Relaxed structures from a DFT study of the Σ9 (114)[1-10] symmetric tilt grain boundary in bcc Fe

They can include metastable forms and reference structures, such as a clean host or a free molecule. Learned potentials proposed many of the starting structures, and made any amorphous part.

One form of the boundary (Fe40, net moment 106.8 μB), relaxed in r2SCAN:
{"group": "Cmcm", "cell": {"a": 4.054, "b": 8.599, "c": 27.586}, "sites": [["Fe", "4c", 0, 0.1323, 0.25], ["Fe", "4c", 0, 0.4201, 0.25], ["Fe", "8f", 0, 0.029, 0.134], ["Fe", "8f", 0, 0.0833, 0.5364], ["Fe", "8f", 0, 0.1358, 0.7058], ["Fe", "8f", 0, 0.195, 0.0613], ["Fe", "8f", 0, 0.248, 0.6103], ["Fe", "8f", 0, 0.3031, 0.1608], ["Fe", "8f", 0, 0.3612, 0.5125], ["Fe", "8f", 0, 0.4108, 0.6831], ["Fe", "8f", 0, 0.4723, 0.0859]]}

The cleaved cell (Fe40, net moment 108.5 μB), relaxed in r2SCAN:
40
Lattice="4.0538 0 0 -2.0269 4.2997 0 0 0 40.5865" pbc="T T F"
Fe -0.003 0.971 7.042
Fe -0.003 3.516 7.688
Fe 2.024 1.696 8.251
Fe 2.024 4.063 9.029
Fe -0.003 2.159 9.675
Fe 2.024 0.256 10.36
Fe 2.024 2.642 11.045
Fe -0.003 0.742 11.71
Fe -0.003 3.13 12.381
Fe 2.024 1.217 13.07
Fe 2.024 3.609 13.726
Fe -0.003 1.702 14.411
Fe -0.003 4.086 15.088
Fe 2.024 2.191 15.762
Fe -0.002 0.274 16.416
Fe -0.002 2.632 17.156
Fe 2.024 0.795 17.771
Fe 2.024 3.162 18.395
Fe -0.003 1.16 19.622
Fe -0.003 3.637 19.615
Fe 2.024 3.143 20.836
Fe 2.024 0.78 21.468
Fe -0.003 2.621 22.077
Fe -0.003 0.264 22.816
Fe 2.024 2.183 23.473
Fe -0.003 4.077 24.148
Fe -0.002 1.691 24.821
Fe 2.024 3.601 25.511
Fe 2.024 1.213 26.173
Fe -0.003 3.124 26.85
Fe -0.003 0.735 27.523
Fe 2.024 2.646 28.199
Fe 2.024 0.26 28.875
Fe -0.003 2.163 29.542
Fe 2.024 4.075 30.224
Fe 2.024 1.679 30.909
Fe -0.002 3.585 31.558
Fe -0.002 1.22 32.336
Fe 2.024 3.039 32.896
Fe 2.024 0.491 33.545
